Relaxed structures from a DFT study of gaseous MnS2; name: manganese disulfide

They can include metastable forms and fragments. An ion may have rearranged or come apart. Learned potentials proposed many of the starting structures.

The neutral form of MnS2 (1 Mn and 2 S atoms, quartet), relaxed in ωB97X-D3(BJ):
3
pbc="F F F"
Mn 0 0.001 0
S -1.843 0.474 1.105
S 1.843 -0.475 -1.105

The cation of MnS2 (1 Mn and 2 S atoms, charge +1, triplet), relaxed in ωB97X-D3(BJ):
3
pbc="F F F"
Mn -0.073 1.213 -0.576
S -0.773 -0.418 0.787
S 0.846 -0.795 -0.211

The anion of MnS2 (1 Mn and 2 S atoms, charge -1, quintet), relaxed in ωB97X-D3(BJ):
3
pbc="F F F"
Mn -0.023 0.006 0.014
S -1.791 0.466 1.093
S 1.814 -0.472 -1.107
